Relaxed structures: Fm-3m CaS(100) on P-4m2 Ga2AsP(100) [zincblende (110)]

4 cells of CaS(100) on 3 of Ga2AsP(100), with [001] along [001]; the film is strained by +3.2% and −2.2% in the plane and +0.1% along its normal. The learned potential PET-MAD placed the film on the substrate, for up to three pairs of terminations. DFT then relaxed up to 6 Å on each side of the interface, with the rest of the substrate held and the rest of the film rigid, and the same atoms of each slab alone.

The interface (18 As, 28 Ca, 36 Ga, 18 P and 28 S atoms), relaxed in r2SCAN+rVV10:
128
Lattice="0 5.5611 0 -11.7367 0 0 0 0 56" pbc="T T F"
As -7.824 0.17 7.094
As -3.912 0.17 7.094
As 0 0.17 7.094
Ga -9.781 4.547 7.829
Ga -5.869 4.547 7.829
Ga -1.956 4.547 7.829
Ga -11.73 1.435 9.216
Ga -7.818 1.435 9.216
Ga -3.906 1.435 9.216
P -9.775 2.784 9.363
P -5.863 2.784 9.363
P -1.951 2.784 9.363
As -11.733 0.038 11.255
As -7.821 0.038 11.255
As -3.908 0.038 11.255
Ga -9.776 4.15 11.313
Ga -5.864 4.15 11.313
Ga -1.952 4.15 11.313
Ga -7.824 1.439 13.241
Ga -3.912 1.439 13.241
Ga 0 1.439 13.241
P -9.781 2.781 13.241
P -5.868 2.781 13.241
P -1.956 2.781 13.241
As -7.824 0 15.197
As -3.912 0 15.197
As 0 0 15.197
Ga -9.781 4.122 15.197
Ga -5.868 4.122 15.197
Ga -1.956 4.122 15.197
Ga -7.824 1.439 17.153
Ga -3.912 1.439 17.153
Ga 0 1.439 17.153
P -9.781 2.781 17.153
P -5.868 2.781 17.153
P -1.956 2.781 17.153
As -7.824 0 19.109
As -3.912 0 19.109
As 0 0 19.109
Ga -9.781 4.122 19.109
Ga -5.868 4.122 19.109
Ga -1.956 4.122 19.109
Ga -7.824 1.439 21.065
Ga -3.912 1.439 21.065
Ga 0 1.439 21.065
P -9.781 2.781 21.065
P -5.868 2.781 21.065
P -1.956 2.781 21.065
As -7.824 0 23.021
As -3.912 0 23.021
As 0 0 23.021
Ga -9.781 4.122 23.021
Ga -5.868 4.122 23.021
Ga -1.956 4.122 23.021
Ga -0.002 1.399 25.039
Ga -7.841 1.456 24.96
Ga -3.904 1.46 24.954
P -9.799 2.783 24.97
P -5.872 2.789 24.958
P -1.945 2.782 24.967
As -3.891 0.001 26.912
Ga -5.871 4.174 26.883
As -7.855 5.549 26.916
Ga -9.81 4.072 26.965
Ga -1.939 4.083 26.952
As -0.005 5.534 27.063
Ga -7.811 1.812 28.462
Ga -3.933 1.83 28.452
Ga -0.018 1.573 28.95
P -5.876 3.013 28.925
P -9.793 2.878 28.99
P -1.957 2.906 28.986
S -0.079 1.24 31.414
Ca -0.104 4.068 31.729
S -5.972 1.337 31.9
Ca -8.834 1.419 31.926
Ca -3.104 1.415 31.927
Ca -5.968 4.138 31.865
S -8.87 4.22 31.982
S -3.065 4.214 31.97
S -0.101 4.134 34.602
S -8.951 1.394 34.711
Ca -5.971 1.368 34.705
S -2.982 1.392 34.705
Ca -0.096 1.354 34.725
S -5.966 4.147 34.728
Ca -8.89 4.172 34.709
Ca -3.046 4.171 34.706
Ca -8.901 1.377 37.533
S -5.967 1.377 37.533
Ca -3.033 1.377 37.533
S -0.099 1.377 37.533
S -8.901 4.157 37.533
Ca -5.967 4.157 37.533
S -3.033 4.157 37.533
Ca -0.099 4.157 37.533
S -8.901 1.377 40.378
Ca -5.967 1.377 40.378
S -3.033 1.377 40.378
Ca -0.099 1.377 40.378
Ca -8.901 4.157 40.378
S -5.967 4.157 40.378
Ca -3.033 4.157 40.378
S -0.099 4.157 40.378
Ca -8.901 1.377 43.223
S -5.967 1.377 43.223
Ca -3.033 1.377 43.223
S -0.099 1.377 43.223
S -8.901 4.157 43.223
Ca -5.967 4.157 43.223
S -3.033 4.157 43.223
Ca -0.099 4.157 43.223
S -8.9 1.377 46.042
S -3.031 1.377 46.042
S -5.966 4.158 46.042
S -0.097 4.158 46.042
Ca -5.96 1.376 46.077
Ca -0.092 1.376 46.077
Ca -8.894 4.157 46.077
Ca -3.026 4.157 46.077
Ca -8.896 1.376 48.829
Ca -3.027 1.376 48.829
Ca -5.961 4.156 48.829
Ca -0.093 4.156 48.829
S -5.962 1.377 48.913
S -0.094 1.377 48.913
S -8.896 4.158 48.913
S -3.028 4.158 48.913

The strained slab of Fm-3m CaS(100) alone (28 Ca and 28 S atoms), relaxed in r2SCAN+rVV10:
56
Lattice="0 5.5611 0 -11.7367 0 0 0 0 30.24" pbc="T T F"
S -5.969 1.383 6.584
S -0.101 1.383 6.585
S -8.903 4.164 6.585
S -3.035 4.164 6.585
Ca -8.899 1.382 6.67
Ca -3.033 1.382 6.67
Ca -5.966 4.162 6.67
Ca -0.099 4.163 6.67
Ca -5.968 1.382 9.421
Ca -0.098 1.383 9.42
Ca -8.903 4.162 9.421
Ca -3.035 4.163 9.422
S -8.903 1.383 9.455
S -3.038 1.384 9.455
S -5.97 4.164 9.454
S -0.102 4.165 9.454
Ca -8.906 1.383 12.276
S -5.971 1.383 12.276
Ca -3.037 1.383 12.276
S -0.103 1.383 12.276
S -8.906 4.164 12.276
Ca -5.971 4.164 12.276
S -3.037 4.164 12.276
Ca -0.103 4.164 12.276
S -8.906 1.383 15.121
Ca -5.971 1.383 15.121
S -3.037 1.383 15.121
Ca -0.103 1.383 15.121
Ca -8.906 4.164 15.121
S -5.971 4.164 15.121
Ca -3.037 4.164 15.121
S -0.103 4.164 15.121
Ca -8.906 1.383 17.966
S -5.971 1.383 17.966
Ca -3.037 1.383 17.966
S -0.103 1.383 17.966
S -8.906 4.164 17.966
Ca -5.971 4.164 17.966
S -3.037 4.164 17.966
Ca -0.103 4.164 17.966
S -8.904 1.384 20.785
Ca -5.965 1.383 20.82
S -3.036 1.384 20.785
Ca -0.096 1.383 20.82
Ca -8.899 4.163 20.82
S -5.97 4.164 20.785
Ca -3.03 4.163 20.82
S -0.102 4.164 20.785
Ca -8.9 1.382 23.572
Ca -3.032 1.382 23.572
Ca -5.966 4.163 23.572
Ca -0.097 4.163 23.572
S -5.966 1.384 23.656
S -0.098 1.384 23.656
S -8.901 4.164 23.656
S -3.032 4.164 23.656

The interface (18 As, 28 Ca, 36 Ga, 18 P and 28 S atoms), relaxed in r2SCAN+rVV10:
128
Lattice="0 5.5611 0 -11.7367 0 0 0 0 56" pbc="T T F"
P -9.78 2.947 6.95
P -5.868 2.947 6.95
P -1.956 2.947 6.95
Ga -7.826 1.808 7.491
Ga -3.914 1.808 7.491
Ga -0.001 1.808 7.491
Ga -9.775 4.116 9.018
Ga -5.863 4.116 9.018
Ga -1.951 4.116 9.018
As -11.732 5.553 9.061
As -7.82 5.553 9.061
As -3.907 5.553 9.061
Ga -11.735 1.444 11.032
Ga -7.823 1.444 11.032
Ga -3.91 1.444 11.032
P -9.779 2.796 11.018
P -5.867 2.796 11.018
P -1.955 2.796 11.018
As -7.824 0 12.979
As -3.912 0 12.979
As 0 0 12.979
Ga -9.781 4.122 12.979
Ga -5.868 4.122 12.979
Ga -1.956 4.122 12.979
Ga -7.824 1.439 14.935
Ga -3.912 1.439 14.935
Ga 0 1.439 14.935
P -9.781 2.781 14.935
P -5.868 2.781 14.935
P -1.956 2.781 14.935
As -7.824 0 16.892
As -3.912 0 16.892
As 0 0 16.892
Ga -9.781 4.122 16.892
Ga -5.868 4.122 16.892
Ga -1.956 4.122 16.892
Ga -7.824 1.439 18.848
Ga -3.912 1.439 18.848
Ga 0 1.439 18.848
P -9.781 2.781 18.848
P -5.868 2.781 18.848
P -1.956 2.781 18.848
As -7.824 0 20.804
As -3.912 0 20.804
As 0 0 20.804
Ga -9.781 4.122 20.804
Ga -5.868 4.122 20.804
Ga -1.956 4.122 20.804
Ga -7.824 1.439 22.76
Ga -3.912 1.439 22.76
Ga 0 1.439 22.76
P -9.781 2.781 22.76
P -5.868 2.781 22.76
P -1.956 2.781 22.76
As -7.829 0.028 24.74
As -3.913 0.028 24.74
Ga -9.786 4.134 24.699
Ga -1.956 4.134 24.699
Ga -5.871 4.153 24.672
As -0.003 0.028 24.758
P -5.873 2.82 26.636
P -9.773 2.758 26.655
P -1.973 2.758 26.655
Ga -7.801 1.432 26.762
Ga -3.945 1.432 26.762
Ga -0.005 1.422 26.794
Ga -9.764 4.498 28.203
Ga -1.983 4.499 28.203
Ga -5.873 4.584 28.161
As -0.005 0.107 28.893
As -7.837 0.199 28.899
As -3.909 0.199 28.9
Ca -8.8 1.766 32.019
S -5.869 1.828 31.956
Ca -2.937 1.766 32.019
S 0 1.847 32.02
S -8.828 4.535 31.972
S -2.909 4.535 31.971
Ca -5.869 4.6 32.053
Ca 0 4.613 32.055
S -8.794 1.788 34.82
Ca -5.869 1.807 34.805
S -2.943 1.788 34.82
Ca 0 1.813 34.817
Ca -8.813 4.569 34.814
S -5.869 4.588 34.82
Ca -2.925 4.569 34.814
S 0 4.594 34.843
Ca -8.803 1.8 37.654
S -5.869 1.8 37.654
Ca -2.935 1.8 37.654
S 0 1.8 37.654
S -8.803 4.58 37.654
Ca -5.869 4.58 37.654
S -2.935 4.58 37.654
Ca 0 4.58 37.654
S -8.803 1.8 40.499
Ca -5.869 1.8 40.499
S -2.935 1.8 40.499
Ca 0 1.8 40.499
Ca -8.803 4.58 40.499
S -5.869 4.58 40.499
Ca -2.935 4.58 40.499
S 0 4.58 40.499
Ca -8.803 1.8 43.344
S -5.869 1.8 43.344
Ca -2.935 1.8 43.344
S 0 1.8 43.344
S -8.803 4.58 43.344
Ca -5.869 4.58 43.344
S -2.935 4.58 43.344
Ca 0 4.58 43.344
Ca -11.73 1.799 46.198
S -8.801 1.8 46.163
Ca -5.862 1.799 46.198
S -2.933 1.8 46.163
Ca -8.796 4.58 46.198
S -5.867 4.581 46.163
Ca -2.928 4.58 46.198
S 0.001 4.581 46.163
Ca -8.797 1.799 48.95
Ca -2.929 1.799 48.95
Ca -11.731 4.58 48.95
Ca -5.863 4.58 48.95
S -11.732 1.8 49.034
S -5.864 1.8 49.034
S -8.798 4.581 49.034
S -2.93 4.581 49.034
